Relaxed point defects in Pt3Ni5Fe4 (Pmmm)

Each is one defect in a periodic cell, named by the atoms that it adds and removes. Nearby atoms may have rearranged, and its site needn't be the most stable one. Unless it was free, the lattice is the bulk crystal's, which may come from another functional.

One Fe vacancy (Fe31Ni40Pt24, net moment 138.2 μB), relaxed in r2SCAN:
95
Lattice="7.3461 -7.3312 0 -14.6923 0 0 0 0 -11.05" pbc="T T T"
Ni -5.51 -5.498 -11.03
Pt -7.338 -3.664 -11.046
Pt -3.681 -3.664 -11.046
Pt -14.684 -0.001 -11.046
Pt -11.027 -0.001 -11.046
Fe 1.837 -7.321 -9.239
Fe -5.51 -7.22 -9.187
Ni -7.409 -5.498 -9.235
Ni -3.61 -5.498 -9.235
Ni 0.004 -5.498 -9.225
Ni 3.669 -5.498 -9.225
Fe -5.51 -3.777 -9.187
Fe 1.837 -3.676 -9.239
Fe -9.185 -3.646 -9.233
Fe -1.834 -3.646 -9.233
Ni -11.055 -1.825 -9.219
Ni -7.31 -1.841 -9.219
Ni -3.709 -1.841 -9.219
Ni 0.036 -1.825 -9.219
Fe -9.18 -0.02 -9.233
Fe -1.839 -0.02 -9.233
Pt -7.317 -7.304 -7.359
Pt -3.702 -7.304 -7.359
Pt 0.003 -7.33 -7.359
Pt 3.67 -7.33 -7.359
Pt -7.317 -3.693 -7.359
Pt -3.702 -3.693 -7.359
Pt 0.003 -3.667 -7.359
Pt 3.67 -3.667 -7.359
Fe -9.169 -5.498 -7.329
Fe -1.85 -5.498 -7.329
Fe 1.837 -5.498 -7.325
Fe -12.856 -1.824 -7.302
Fe -9.183 -1.833 -7.335
Fe -5.51 -1.841 -7.302
Fe -1.837 -1.833 -7.335
Ni -5.51 -7.33 -5.527
Ni -7.333 -5.498 -5.535
Ni -3.686 -5.498 -5.535
Ni -0.007 -5.498 -5.526
Ni 3.68 -5.498 -5.526
Ni -9.181 -3.666 -5.529
Ni -5.51 -3.667 -5.527
Ni -1.839 -3.666 -5.529
Ni 1.837 -3.665 -5.524
Ni -11.02 -1.832 -5.531
Ni -7.345 -1.834 -5.531
Ni -3.674 -1.834 -5.531
Ni 0.001 -1.832 -5.531
Ni -9.185 0.001 -5.529
Ni -5.51 0 -5.524
Ni -1.835 0.001 -5.529
Fe -9.169 -5.498 -3.75
Fe -1.85 -5.498 -3.75
Fe -12.856 -1.827 -3.758
Fe -5.51 -1.838 -3.758
Pt -0.002 -7.33 -3.696
Pt 3.675 -7.33 -3.696
Fe -5.51 -5.498 -3.745
Fe 1.837 -5.498 -3.712
Pt -7.342 -3.663 -3.696
Pt -3.677 -3.663 -3.696
Pt -0.002 -3.667 -3.696
Pt 3.675 -3.667 -3.696
Fe -9.183 -1.833 -3.724
Fe -1.837 -1.833 -3.724
Pt -14.688 -0.002 -3.696
Pt -11.023 -0.002 -3.696
Fe -1.843 -7.33 -1.814
Fe 1.837 -7.328 -1.817
Fe 5.516 -7.33 -1.814
Ni -7.333 -5.498 -1.831
Ni -3.686 -5.498 -1.831
Ni -0.007 -5.498 -1.831
Ni 3.68 -5.498 -1.831
Fe -9.177 -3.667 -1.814
Fe -5.51 -3.661 -1.815
Fe -1.843 -3.667 -1.814
Fe 1.837 -3.669 -1.817
Ni -11.024 -1.833 -1.832
Ni -7.341 -1.832 -1.832
Ni -3.678 -1.832 -1.832
Ni 0.005 -1.833 -1.832
Fe -12.856 -0.005 -1.815
Ni -1.835 -5.498 -0.007
Ni 1.837 -5.498 -0.009
Ni 5.508 -5.498 -0.007
Pt -11.019 -3.663 -0.001
Pt 0 -3.663 -0.001
Ni -9.183 -1.833 -0.002
Ni -5.51 -1.834 0.001
Ni -1.837 -1.833 -0.002
Ni 1.837 -1.832 0.001
Pt -7.346 -0.003 -0.001
Pt -3.673 -0.003 -0.001
